Relaxed surfaces of LuO2H (I4/m)

Miller indices refer to the conventional cell with roughly a = 11.7 Å, c = 3.5 Å. A slab's termination, or an adsorbate's site, needn't be the most stable one. Unless it was free, the lattice is the bulk crystal's, which may come from another functional.

A (121) slab with O2H4 beyond the crystal's formula (H36Lu32O66), relaxed in r2SCAN:
134
Lattice="8.2988 0 0 2.1055 19.0851 0 0 0 29.894" pbc="T T F"
H 3.164 13.391 8.54
H 4.845 6.686 8.631
H 5.811 16.208 8.628
H 5.385 12.803 9.099
H 8.199 0.389 9.411
O 4.377 6.84 9.455
O 3.411 13.296 9.461
O 5.349 16.332 9.46
O 6.143 13.066 9.642
O 4.973 0.118 9.725
O 4.892 3.549 9.725
O 6.155 9.695 9.726
H 1.108 9.82 9.663
O 8.114 1.244 9.837
O 9.274 10.704 10.008
Lu 5.934 1.86 10.251
H 7.346 4.256 10.406
Lu 7.193 11.312 10.378
H 8.491 13.886 10.445
Lu 4.591 8.759 10.581
Lu 5.592 18.22 10.613
Lu 4.035 5.042 10.776
Lu 4.959 14.572 10.822
O 7.599 3.552 11.008
Lu 2.438 12.103 11.041
O 8.693 13.136 11.01
Lu 1.208 2.337 11.178
O 3.707 10.443 11.592
O 2.538 0.769 11.67
O 2.343 4.059 11.678
O 3.341 7.198 11.87
O 4.401 16.598 11.907
H 2.426 7.4 12.072
O 3.541 13.637 12.05
H 3.488 16.716 12.172
H 7.715 18.052 12.245
H 6.685 8.545 12.317
O 5.616 1.854 12.381
O 5.331 5.202 12.442
O 5.736 8.48 12.444
O 6.734 11.419 12.443
O 6.438 14.714 12.395
O 6.783 17.963 12.465
Lu 6.611 3.625 13.047
H 8.145 5.984 13.045
Lu 7.748 13.196 13.107
O 0.424 2.486 13.227
O 1.501 12.073 13.217
Lu 3.936 0.986 13.346
Lu 4.983 10.57 13.349
H 9.252 15.623 13.411
O 8.253 5.246 13.649
H 1.558 11.212 13.634
Lu 4.674 6.813 13.687
Lu 5.782 16.255 13.732
H 0.558 1.731 13.804
Lu 2.014 4.228 13.822
O 9.294 14.798 13.898
Lu 3.025 13.681 14.061
O 3.24 2.627 14.504
O 4.03 8.88 14.63
O 4.291 12.091 14.645
O 5.113 18.367 14.637
O 3.074 5.847 14.679
O 4.142 15.379 14.743
H 3.109 8.909 14.898
H 4.185 18.336 14.878
H 6.219 0.749 15.016
H 7.295 10.176 14.996
O 6.262 3.706 15.151
O 6.114 6.994 15.249
O 7.33 13.239 15.215
O 5.291 0.718 15.257
O 6.374 10.206 15.264
O 7.164 16.458 15.39
Lu 7.379 5.404 15.833
O 1.11 4.287 15.996
Lu 8.391 14.857 16.072
H 9.846 17.354 16.09
Lu 4.622 2.83 16.162
Lu 5.73 12.272 16.207
O 2.152 13.839 16.245
H 8.846 7.874 16.26
H 1.152 3.462 16.483
Lu 5.421 8.515 16.545
Lu 6.468 18.099 16.548
O 8.904 7.012 16.677
O 9.98 16.599 16.667
Lu 2.657 5.889 16.787
H 2.26 13.101 16.849
Lu 3.794 15.46 16.847
O 3.621 1.122 17.429
O 3.966 4.372 17.499
O 3.671 7.666 17.451
O 4.668 10.605 17.45
O 5.074 13.883 17.452
O 4.789 17.231 17.513
H 2.69 1.033 17.649
H 3.719 10.54 17.577
H 6.917 2.369 17.722
O 6.863 5.448 17.844
H 7.979 11.685 17.822
O 6.003 2.487 17.987
O 7.064 11.887 18.024
O 8.062 15.026 18.216
O 7.866 18.316 18.224
O 6.697 8.642 18.302
Lu 9.196 16.748 18.716
O 1.711 5.949 18.884
Lu 7.966 6.982 18.853
O 2.805 15.533 18.886
Lu 5.445 4.513 19.072
Lu 6.369 14.043 19.118
Lu 4.812 0.865 19.281
Lu 5.814 10.326 19.313
H 1.913 5.199 19.449
Lu 3.212 7.773 19.516
H 3.059 14.829 19.488
Lu 4.47 17.225 19.643
O 1.13 8.381 19.886
O 2.29 17.841 20.057
H 9.297 9.266 20.231
O 4.25 9.391 20.168
O 5.512 15.536 20.169
O 5.431 18.967 20.169
O 4.261 6.019 20.252
O 5.055 2.753 20.434
O 6.993 5.789 20.433
O 6.027 12.245 20.439
H 2.205 18.697 20.483
H 5.019 6.282 20.795
H 4.593 2.877 21.266
H 5.559 12.399 21.263
H 7.24 5.694 21.354

A (121) slab with O2H4 beyond the crystal's formula (H36Lu32O66), relaxed in r2SCAN:
134
Lattice="9.6004 0 0 -1.8201 16.4976 0 0 0 29.894" pbc="T T F"
H 3.129 6.613 8.464
H 6.262 4.284 8.55
H 5.329 12.437 8.693
H 2.779 4.355 9.068
O 6.335 4.747 9.388
O 3.067 6.329 9.377
H -0.461 8.418 9.416
O 5.435 12.909 9.522
O 3.112 3.608 9.593
H -1.6 16.486 9.649
O -0.27 3.229 9.715
O -1.113 11.519 9.747
O 0.391 8.589 9.82
O 2.232 12.084 9.78
O 1.08 0.213 10.007
Lu 1.474 2.388 10.319
Lu 0.727 10.782 10.297
H 3.323 9.668 10.409
H 4.171 1.286 10.46
Lu 8.248 4.715 10.548
Lu 4.519 4.953 10.736
Lu 7.348 12.874 10.65
Lu 3.639 13.033 10.866
O 3.403 1.053 10.986
Lu 1.782 7.228 10.95
O 2.655 9.331 11.011
Lu 0.652 15.475 11.26
O 0.238 5.779 11.523
O -0.735 13.988 11.735
O 6.495 5.717 11.825
O 2.506 14.622 11.785
O 3.422 6.242 11.955
O 5.677 13.953 11.964
H 6.522 6.643 12.073
H 8.26 2.598 12.204
H 5.791 14.879 12.182
O 4.81 3.494 12.325
H 7.423 10.756 12.34
O 1.549 2.843 12.378
O 8.092 3.521 12.406
O 0.672 11.088 12.435
O 3.951 11.736 12.501
O 7.231 11.682 12.506
Lu 3.438 2.062 13.05
Lu 2.529 10.256 13.088
O 1.639 8.093 13.155
H 5.057 8.998 13.166
H 6.002 0.823 13.283
Lu 0.507 4.501 13.276
O 0.71 16.335 13.278
Lu -0.373 12.642 13.419
H 0.78 7.928 13.548
Lu 6.274 4.329 13.667
O 5.203 0.64 13.783
O 4.315 8.862 13.758
Lu 5.466 12.552 13.755
Lu 2.612 14.954 13.922
H -0.021 16.145 13.869
Lu 3.414 6.751 13.969
O 8.292 5.229 14.552
O 1.96 5.326 14.555
O 1.164 13.55 14.59
O 5.211 5.829 14.694
O 7.461 13.419 14.716
O 4.344 14.064 14.746
H 8.173 6.149 14.796
H 0.402 2.159 14.916
H 7.378 14.338 14.978
O 3.436 2.434 15.148
H -0.392 10.348 15.098
O 0.32 3.078 15.178
O 2.57 10.669 15.2
O 6.617 2.948 15.304
O 5.82 11.171 15.339
O -0.511 11.269 15.342
Lu 4.366 9.746 15.925
H 7.802 0.352 16.025
Lu 5.168 1.544 15.972
Lu 2.314 3.945 16.139
O 3.465 7.635 16.136
O 2.577 15.858 16.111
Lu 1.506 12.168 16.227
H 7 8.569 16.346
Lu 8.154 3.855 16.475
O 7.07 0.163 16.616
Lu 7.274 11.997 16.618
H 1.778 15.674 16.611
H 2.724 7.499 16.728
O 6.141 8.404 16.739
Lu 5.252 6.242 16.806
Lu 4.342 14.436 16.844
O 0.549 4.816 17.388
O 3.829 4.762 17.393
O 7.108 5.41 17.459
O -0.311 12.976 17.488
O 6.231 13.655 17.516
H 0.358 5.742 17.554
O 2.971 13.003 17.569
H 1.989 1.618 17.712
H -0.48 13.9 17.69
H 1.258 9.855 17.821
O 2.104 2.544 17.931
O 4.358 10.255 17.939
O 5.275 1.876 18.109
O 1.286 10.781 18.069
O 8.516 2.509 18.159
O 7.543 10.719 18.371
Lu 7.129 1.023 18.634
O 5.126 7.166 18.883
Lu 5.999 9.269 18.944
O 4.377 15.444 18.908
Lu 4.142 3.465 19.028
Lu 0.432 3.624 19.244
Lu 3.261 11.544 19.158
Lu -0.467 11.783 19.346
H 3.609 15.212 19.435
H 4.457 6.829 19.485
Lu 7.053 5.716 19.597
Lu 6.307 14.11 19.575
O 6.7 16.284 19.887
O 5.548 4.413 20.114
O 8.893 4.978 20.147
O 7.389 7.908 20.074
H 9.381 0.012 20.245
O 8.051 13.268 20.179
O 4.668 12.889 20.301
O 2.345 3.589 20.372
H 8.242 8.08 20.478
O 4.714 10.169 20.517
O 1.445 11.751 20.506
H 5.001 12.143 20.826
H 2.451 4.061 21.201
H 1.518 12.214 21.344
H 4.651 9.884 21.43

A (121) slab with H2 beyond the crystal's formula (H34Lu32O64, net moment 1.8 μB), relaxed in r2SCAN:
130
Lattice="9.6004 0 0 -1.8201 16.4976 0 0 0 29.894" pbc="T T F"
H 6.212 4.145 8.653
H 3.04 4.232 8.659
H 5.236 12.45 8.679
O 3.172 3.878 9.542
O 6.302 4.643 9.468
H -0.545 8.437 9.499
O 5.376 12.919 9.504
O -0.151 3.322 9.623
H 0.211 0.141 9.695
O -1.139 11.512 9.712
O 2.229 12.092 9.754
O 0.327 8.58 9.874
O 1.104 0.336 9.989
Lu 1.584 2.488 10.268
Lu 0.711 10.821 10.284
H 3.295 9.626 10.526
H 4.303 1.137 10.554
Lu 8.251 4.62 10.585
Lu 7.29 12.843 10.62
Lu 4.606 4.886 10.919
Lu 3.592 13.08 10.862
O 3.435 1.106 10.964
O 2.561 9.342 11.075
Lu 1.483 7.357 11.283
Lu 0.563 15.534 11.285
O 0.139 5.757 11.622
O 3.342 6.375 11.722
O -0.791 13.989 11.665
O 2.433 14.672 11.756
O 6.52 5.694 11.872
O 5.641 13.949 11.955
H 6.695 6.593 12.17
H 5.858 14.852 12.206
O 1.649 2.928 12.308
H 8.265 2.472 12.372
O 8.113 3.423 12.421
O 4.839 3.493 12.419
H 7.374 10.725 12.397
O 0.668 11.131 12.409
O 7.183 11.664 12.493
O 3.902 11.769 12.497
Lu 3.44 2.028 13.099
Lu 2.501 10.319 13.129
H 6.071 0.738 13.34
Lu 0.512 4.433 13.341
O 1.592 8.121 13.321
H 5.122 9.059 13.327
O 0.679 16.376 13.301
Lu -0.436 12.663 13.364
Lu 6.363 4.29 13.748
Lu 5.428 12.567 13.75
O 5.221 0.645 13.782
O 4.304 8.906 13.811
Lu 3.474 6.749 13.904
H 0.826 8.049 13.915
Lu 2.565 14.982 13.9
H -0.086 16.309 13.898
O 2.06 5.285 14.486
O 1.131 13.541 14.514
O 8.324 5.196 14.597
O 5.219 5.811 14.645
O 7.41 13.445 14.69
O 4.284 14.062 14.721
H 8.309 6.15 14.769
H 7.42 14.404 14.829
H 0.361 2.093 15.065
H -0.529 10.347 15.125
O 3.497 2.436 15.173
O 0.37 3.053 15.204
O 2.562 10.687 15.249
O -0.544 11.301 15.297
O 6.65 2.957 15.38
O 5.72 11.212 15.408
H 7.866 0.189 15.996
Lu 5.215 1.515 15.994
H 6.954 8.448 15.979
Lu 4.306 9.749 15.99
Lu 2.352 3.931 16.145
O 3.476 7.592 16.083
Lu 1.418 12.208 16.146
O 2.56 15.853 16.112
Lu 8.216 3.835 16.53
O 7.101 0.121 16.593
H 2.659 7.439 16.567
O 6.189 8.376 16.573
Lu 7.269 12.064 16.553
H 1.709 15.759 16.554
Lu 5.28 6.179 16.765
Lu 4.341 14.47 16.795
O 3.879 4.729 17.397
O 0.597 4.834 17.401
O 7.112 5.366 17.485
H 0.406 5.773 17.497
O 2.941 13.004 17.475
O -0.333 13.074 17.473
H -0.484 14.025 17.522
O 6.131 13.57 17.586
H 1.923 1.646 17.688
H 1.085 9.905 17.724
O 2.139 2.549 17.94
O 1.261 10.803 18.022
O 5.348 1.826 18.138
O 8.571 2.508 18.229
O 4.439 10.123 18.172
O 7.642 10.741 18.272
Lu 7.217 0.964 18.609
Lu 6.297 9.14 18.611
O 5.22 7.155 18.819
O 4.345 15.392 18.931
Lu 4.188 3.417 19.032
Lu 3.174 11.611 18.975
Lu 0.49 3.654 19.274
Lu -0.47 11.877 19.309
H 3.478 15.36 19.34
H 4.485 6.871 19.368
Lu 7.069 5.676 19.61
Lu 6.197 14.009 19.626
O 6.676 16.162 19.905
O 7.453 7.918 20.02
O 5.552 4.406 20.14
O 8.919 4.985 20.182
H 7.569 16.356 20.199
O 7.932 13.176 20.271
O 2.404 3.578 20.39
H 8.325 8.061 20.395
O 1.478 11.854 20.426
O 4.608 12.619 20.352
H 2.545 4.048 21.215
H 4.741 12.266 21.235
H 1.569 12.352 21.242

A (121) slab with O4H2 beyond the crystal's formula (H18Lu16O36), relaxed in r2SCAN:
70
Lattice="8.2988 0 0 1.0528 9.5425 0 0 0 28.9475" pbc="T T F"
H 4.61 6.738 8.105
O 5.65 3.198 8.159
H 2.845 3.375 8.174
O 2.529 3.66 9.034
O 4.197 6.874 8.961
O 5.126 0.043 9.271
H 0.149 0.152 9.323
O 5.205 3.678 9.331
O 8.28 1.05 9.612
Lu 6.2 1.684 9.787
H 7.547 4.283 9.841
Lu 4.587 8.728 10.143
Lu 3.775 5.129 10.33
O 7.691 3.55 10.444
Lu 1.425 2.534 10.577
O 2.697 0.885 11.142
O 3.294 7.142 11.415
O 2.342 4.223 11.544
H 2.388 7.344 11.655
H 6.672 8.397 11.834
O 5.694 1.865 11.871
O 5.286 5.181 11.866
O 5.727 8.408 12
Lu 6.665 3.666 12.506
H 8.365 5.982 12.617
O 0.446 2.515 12.723
Lu 4.013 0.998 12.874
H 0.437 1.638 13.11
O 8.257 5.256 13.234
Lu 4.648 6.716 13.252
Lu 1.968 4.111 13.582
O 3.299 2.557 14.111
O 4.019 8.845 14.127
O 3.084 5.786 14.334
H 3.086 8.923 14.339
H 6.266 0.62 14.609
O 6.267 3.757 14.614
O 5.333 0.698 14.82
O 6.053 6.986 14.836
Lu 7.384 5.432 15.365
Lu 4.704 2.827 15.695
O 1.094 4.286 15.714
H 8.915 7.904 15.837
Lu 5.338 8.544 16.074
O 8.906 7.027 16.225
H 0.986 3.561 16.33
Lu 2.687 5.876 16.442
O 3.625 1.135 16.948
H 2.679 1.146 17.114
O 4.066 4.361 17.081
O 3.657 7.678 17.077
H 6.963 2.199 17.293
O 7.01 5.319 17.404
O 6.058 2.4 17.533
O 6.655 8.657 17.805
Lu 7.927 7.009 18.37
O 1.66 5.993 18.503
Lu 5.576 4.413 18.618
Lu 4.765 0.815 18.805
H 1.804 5.26 19.106
Lu 3.152 7.859 19.16
O 1.072 8.493 19.336
O 4.147 5.864 19.617
H 9.202 9.39 19.625
O 4.226 9.5 19.677
O 6.822 5.883 19.914
O 5.154 2.668 19.987
H 4.742 2.805 20.843
H 6.506 6.167 20.774
O 3.702 6.345 20.788

A (121) slab with O4H2 beyond the crystal's formula (H18Lu16O36, net moment 2 μB), relaxed in r2SCAN:
70
Lattice="8.2988 0 0 1.0528 9.5425 0 0 0 28.9475" pbc="T T F"
O 5.632 3.196 8.134
H 4.602 6.75 8.098
H 2.766 3.427 8.152
O 2.497 3.689 9.035
O 4.191 6.882 8.955
O 5.139 0.034 9.279
H 0.157 0.142 9.348
O 5.209 3.666 9.305
O 8.284 1.044 9.62
Lu 6.206 1.675 9.797
H 7.563 4.293 9.852
Lu 4.59 8.732 10.142
Lu 3.763 5.137 10.327
O 7.69 3.548 10.444
Lu 1.426 2.539 10.578
O 2.7 0.89 11.139
O 3.292 7.143 11.414
O 2.351 4.218 11.551
H 2.389 7.355 11.657
H 6.669 8.404 11.828
O 5.695 1.864 11.872
O 5.287 5.181 11.854
O 5.725 8.41 12.003
Lu 6.664 3.669 12.506
H 8.364 5.983 12.615
O 0.444 2.516 12.725
Lu 4.011 0.998 12.876
H 0.44 1.637 13.109
O 8.258 5.255 13.231
Lu 4.65 6.712 13.249
Lu 1.967 4.108 13.586
O 3.296 2.554 14.117
O 4.019 8.842 14.126
O 3.09 5.781 14.335
H 3.088 8.92 14.343
H 6.264 0.622 14.605
O 6.262 3.762 14.612
O 5.333 0.701 14.822
O 6.056 6.989 14.831
Lu 7.384 5.434 15.361
Lu 4.701 2.83 15.699
O 1.093 4.287 15.717
H 8.912 7.906 15.838
Lu 5.341 8.544 16.072
O 8.907 7.027 16.223
H 0.988 3.56 16.332
Lu 2.688 5.874 16.441
O 3.627 1.133 16.945
H 2.682 1.138 17.119
O 4.065 4.361 17.094
O 3.656 7.678 17.075
H 6.962 2.188 17.291
O 7 5.325 17.397
O 6.059 2.399 17.534
O 6.651 8.653 17.808
Lu 7.926 7.004 18.369
O 1.662 5.995 18.504
Lu 5.588 4.405 18.62
Lu 4.762 0.811 18.805
H 1.788 5.25 19.095
Lu 3.145 7.867 19.151
O 1.068 8.498 19.327
O 4.142 5.876 19.642
H 9.195 9.4 19.6
O 4.213 9.509 19.668
O 6.855 5.853 19.913
O 5.161 2.66 19.992
H 4.75 2.792 20.85
H 6.585 6.115 20.795
O 3.72 6.346 20.813

A (121) slab with H2 beyond the crystal's formula (H18Lu16O32, net moment 0.3 μB), relaxed in r2SCAN:
66
Lattice="8.2988 0 0 1.0528 9.5425 0 0 0 29.894" pbc="T T F"
H 4.319 3.384 8.734
H 4.862 6.59 8.671
O 4.378 6.746 9.486
O 4.956 0.2 9.638
O 4.771 3.548 9.567
H 8.168 0.191 9.758
O 8.07 1.114 10.009
Lu 5.981 1.822 10.285
H 7.62 4.386 10.559
Lu 4.59 8.682 10.585
Lu 3.923 5.096 10.924
O 7.56 3.529 10.99
Lu 1.174 2.242 11.298
O 2.595 0.747 11.664
O 2.302 4.009 11.75
O 3.338 7.085 11.898
H 2.449 7.377 12.137
O 5.567 1.946 12.335
O 5.322 5.172 12.442
O 5.768 8.426 12.44
H 6.731 8.436 12.366
Lu 6.64 3.635 13.112
O 0.386 2.476 13.328
H 8.229 6.102 13.32
Lu 3.96 0.964 13.355
O 8.222 5.254 13.781
Lu 4.712 6.786 13.752
H 0.364 1.703 13.92
Lu 1.973 4.175 13.919
O 3.272 2.608 14.507
O 4.042 8.833 14.643
O 3.102 5.793 14.692
H 3.089 8.951 14.787
H 6.263 0.591 15.107
O 6.249 3.75 15.202
O 5.31 0.709 15.251
O 6.08 6.935 15.387
Lu 7.379 5.367 15.975
H 8.987 7.839 15.974
Lu 4.64 2.757 16.142
O 1.13 4.288 16.113
Lu 5.392 8.579 16.539
H 1.122 3.441 16.574
O 8.965 7.067 16.566
Lu 2.712 5.907 16.782
H 2.62 1.107 17.528
O 3.584 1.116 17.454
O 4.029 4.37 17.452
O 3.785 7.597 17.559
H 6.902 2.165 17.758
O 6.014 2.457 17.996
O 7.05 5.534 18.144
O 6.756 8.795 18.23
Lu 8.177 7.301 18.596
O 1.791 6.013 18.904
Lu 5.428 4.447 18.97
Lu 4.761 0.86 19.309
H 1.731 5.156 19.335
Lu 3.37 7.721 19.609
O 1.282 8.428 19.885
H 1.184 9.352 20.136
O 4.581 5.994 20.327
O 4.395 9.343 20.256
O 4.973 2.797 20.408
H 4.49 2.953 21.223
H 5.032 6.159 21.16

A (121) slab with O6H4 beyond the crystal's formula (H36Lu32O70), relaxed in r2SCAN:
138
Lattice="9.6004 0 0 -1.8201 16.4976 0 0 0 28.9475" pbc="T T F"
O 2.984 2.877 8.127
H 6.337 4.388 8.057
H 2.755 5.772 8.125
H 5.308 12.453 8.206
H 1.745 13.963 8.226
O 6.421 4.828 8.906
O 3.018 6.105 8.986
O 5.391 12.916 9.042
O 2.031 14.425 9.017
H -0.573 8.237 9.095
O -0.233 3.219 9.208
O 3.344 3.477 9.258
O -1.164 11.491 9.286
O 2.253 11.747 9.346
H -1.718 16.379 9.41
O 0.275 8.475 9.472
O 0.988 0.144 9.661
H 4.184 1.11 9.808
Lu 1.47 2.262 9.757
H 3.204 9.73 9.919
Lu 0.596 10.635 9.903
Lu 8.322 4.701 10.081
Lu 7.285 12.885 10.209
Lu 4.643 5.065 10.279
Lu 3.519 13.119 10.311
O 3.46 0.959 10.42
Lu 1.813 7.168 10.516
O 2.577 9.313 10.518
Lu 0.804 15.33 10.599
O 0.317 5.717 11.089
O -0.719 13.925 11.196
O 6.588 5.762 11.348
O 3.607 6.43 11.467
O 5.6 13.963 11.457
H 6.635 6.679 11.621
O 2.507 14.488 11.579
H 8.234 2.565 11.737
H 5.638 14.899 11.658
O 1.613 2.81 11.82
O 4.845 3.562 11.806
O 8.127 3.502 11.914
H 7.279 10.767 11.943
O 0.59 11.032 11.994
O 3.88 11.748 11.972
O 7.146 11.71 12.058
Lu 3.5 2.02 12.473
H 6.004 0.572 12.649
Lu 2.502 10.261 12.608
O 1.65 8.051 12.696
H 5.012 8.989 12.661
O 0.728 16.351 12.733
Lu 0.571 4.397 12.817
Lu -0.431 12.655 12.947
H 0.788 7.887 13.083
H -0.142 16.285 13.131
O 5.229 0.588 13.213
Lu 6.327 4.349 13.181
O 4.293 8.889 13.288
Lu 5.327 12.612 13.288
Lu 3.446 6.744 13.517
Lu 2.457 14.981 13.591
O 8.364 5.213 14.065
O 2.047 5.252 14.052
O 5.251 5.831 14.234
O 1.034 13.535 14.201
O 7.376 13.467 14.204
H 8.3 6.138 14.313
O 4.227 14.058 14.376
H 7.336 14.401 14.418
H 0.444 2.096 14.53
O 3.553 2.44 14.572
H -0.52 10.36 14.634
O 0.404 3.031 14.743
O 6.746 2.963 14.746
O 2.529 10.666 14.713
O 5.733 11.246 14.895
O -0.583 11.285 14.883
Lu 5.324 1.516 15.357
Lu 4.335 9.753 15.431
Lu 2.453 3.885 15.66
O 3.487 7.609 15.66
O 2.551 15.91 15.735
H 7.922 0.212 15.816
Lu 1.453 12.149 15.767
H 6.992 8.611 15.865
Lu 8.211 3.843 16
Lu 7.209 12.101 16.131
O 7.052 0.147 16.215
Lu 5.279 6.236 16.34
H 2.769 7.509 16.287
O 6.13 8.446 16.252
H 1.776 15.926 16.299
Lu 4.281 14.477 16.475
O 0.635 4.787 16.89
O 3.9 4.75 16.976
O 7.19 5.465 16.953
H 0.501 5.731 17.005
O -0.346 12.995 17.034
O 2.935 12.936 17.142
O 6.168 13.687 17.127
H -0.454 13.933 17.21
H 2.143 1.598 17.29
H 1.145 9.818 17.326
O 5.273 2.009 17.369
O 2.18 2.535 17.49
O 4.173 10.068 17.481
O 1.192 10.736 17.6
O 8.499 2.572 17.751
O 7.463 10.781 17.859
Lu 6.976 1.168 18.348
O 5.204 7.185 18.43
Lu 5.968 9.33 18.431
O 4.32 15.538 18.528
Lu 4.262 3.379 18.637
Lu 0.495 3.612 18.739
Lu 3.137 11.433 18.668
Lu -0.542 11.796 18.867
Lu 7.184 5.863 19.044
H 4.576 6.768 19.028
H 3.596 15.388 19.14
Lu 6.311 14.235 19.19
O 6.792 16.354 19.286
H 9.499 0.119 19.537
O 7.505 8.023 19.476
O 5.527 4.751 19.601
O 8.944 5.007 19.662
O 4.436 13.02 19.69
O 8.014 13.279 19.74
O 5.75 2.072 19.93
O 2.389 3.582 19.905
H 8.354 8.261 19.853
O 4.762 10.392 19.962
O 1.359 11.67 20.041
H 6.035 2.535 20.722
H 2.472 4.045 20.742
H 5.026 10.725 20.822
O 4.797 13.621 20.82
H 1.444 12.109 20.89

A (121) slab with O6H4 beyond the crystal's formula (H36Lu32O70, net moment 4 μB), relaxed in r2SCAN:
138
Lattice="9.6004 0 0 -1.8201 16.4976 0 0 0 28.9475" pbc="T T F"
O 2.92 2.982 8.095
H 6.324 4.392 8.053
H 2.781 5.838 8.114
H 5.343 12.529 8.189
H 1.707 13.888 8.195
O 6.414 4.831 8.902
O 3.035 6.16 8.981
O 5.42 12.977 9.034
O 1.967 14.233 9.051
O -0.267 3.167 9.229
H -0.651 8.223 9.229
O 3.345 3.444 9.269
O -1.172 11.492 9.279
O 2.305 11.735 9.304
H -1.683 16.357 9.357
O 0.216 8.478 9.548
O 1.023 0.116 9.617
H 4.196 1.131 9.827
Lu 1.464 2.248 9.752
H 3.31 9.618 9.923
Lu 0.55 10.624 9.907
Lu 8.315 4.677 10.073
Lu 7.316 12.891 10.21
Lu 4.632 5.078 10.271
O 3.464 0.941 10.418
Lu 3.595 13.163 10.357
Lu 1.81 7.165 10.514
O 2.566 9.348 10.467
Lu 0.813 15.315 10.605
O 0.321 5.702 11.066
O -0.704 13.926 11.229
O 6.582 5.759 11.347
O 3.603 6.443 11.47
O 5.598 13.961 11.467
H 6.647 6.677 11.617
O 2.572 14.552 11.559
H 8.231 2.564 11.727
H 5.632 14.895 11.683
O 1.603 2.797 11.818
O 4.83 3.568 11.803
O 8.116 3.497 11.924
H 7.27 10.767 11.933
O 0.598 11.037 11.982
O 3.89 11.753 11.961
O 7.147 11.71 12.06
Lu 3.495 2.018 12.467
H 5.998 0.578 12.645
Lu 2.51 10.265 12.601
O 1.653 8.067 12.689
H 5.032 8.975 12.67
O 0.731 16.336 12.73
Lu 0.564 4.392 12.801
Lu -0.433 12.648 12.964
H 0.787 7.913 13.073
H -0.136 16.257 13.133
O 5.23 0.597 13.219
Lu 6.311 4.348 13.177
O 4.296 8.892 13.28
Lu 5.339 12.602 13.305
Lu 3.441 6.747 13.516
Lu 2.472 14.983 13.591
O 2.035 5.26 14.041
O 8.358 5.217 14.053
O 5.24 5.83 14.245
O 1.058 13.52 14.184
O 7.378 13.464 14.212
H 8.302 6.144 14.293
O 4.242 14.059 14.378
H 7.329 14.398 14.429
H 0.451 2.1 14.518
O 3.538 2.438 14.57
O 0.403 3.033 14.735
H -0.522 10.354 14.655
O 2.541 10.667 14.703
O 6.722 2.978 14.763
O 5.746 11.238 14.907
O -0.578 11.281 14.895
Lu 5.309 1.515 15.357
Lu 4.339 9.75 15.431
Lu 2.441 3.895 15.642
O 3.484 7.606 15.668
O 2.55 15.901 15.728
H 7.917 0.241 15.815
Lu 1.47 12.15 15.771
H 6.993 8.585 15.875
Lu 8.213 3.85 15.984
Lu 7.217 12.106 16.147
O 7.05 0.162 16.218
Lu 5.271 6.233 16.347
H 2.749 7.523 16.277
O 6.128 8.431 16.259
H 1.783 15.92 16.302
Lu 4.285 14.479 16.481
O 0.633 4.787 16.888
O 3.89 4.745 16.986
O 7.183 5.461 16.965
H 0.51 5.73 17.015
O -0.336 13 17.024
O 2.95 12.929 17.144
O 6.177 13.701 17.13
H -0.451 13.933 17.221
H 2.149 1.603 17.264
H 1.134 9.821 17.33
O 5.208 1.946 17.389
O 2.183 2.536 17.48
O 4.177 10.055 17.478
O 1.198 10.738 17.601
O 8.484 2.571 17.719
O 7.46 10.796 17.881
Lu 6.967 1.182 18.342
Lu 5.97 9.332 18.434
O 5.215 7.149 18.481
O 4.317 15.556 18.53
Lu 4.185 3.335 18.591
Lu 0.465 3.606 18.738
Lu 3.148 11.419 18.677
Lu -0.534 11.821 18.874
Lu 7.23 5.873 19.041
H 4.47 6.88 19.024
H 3.584 15.367 19.121
Lu 6.316 14.249 19.195
O 6.757 16.382 19.331
O 7.565 8.019 19.399
H 9.463 0.14 19.591
O 5.475 4.763 19.644
O 8.953 5.006 19.669
H 8.432 8.274 19.718
O 4.435 13.054 19.679
O 8.047 13.331 19.719
O 5.814 2.264 19.896
O 2.36 3.52 19.913
O 4.745 10.338 19.966
O 1.366 11.666 20.046
H 6.074 2.609 20.752
H 2.437 3.968 20.759
H 4.999 10.66 20.833
H 1.456 12.105 20.895
O 4.861 13.516 20.853
